Relaxed crystal structures

Eu3HgO (Pm-3m), relaxed in r2SCAN:
{"group": "Pm-3m", "cell": {"a": 5.004}, "sites": [["Eu", "3c", 0, 0.5, 0.5], ["Hg", "1a", 0, 0, 0], ["O", "1b", 0.5, 0.5, 0.5]]}

Eu3CdO (Pm-3m), relaxed in r2SCAN:
{"group": "Pm-3m", "cell": {"a": 5.042}, "sites": [["Eu", "3c", 0, 0.5, 0.5], ["Cd", "1a", 0, 0, 0], ["O", "1b", 0.5, 0.5, 0.5]]}

Yb3AlO (Pm-3m), relaxed in r2SCAN:
{"group": "Pm-3m", "cell": {"a": 4.725}, "sites": [["Yb", "3c", 0, 0.5, 0.5], ["Al", "1a", 0, 0, 0], ["O", "1b", 0.5, 0.5, 0.5]]}
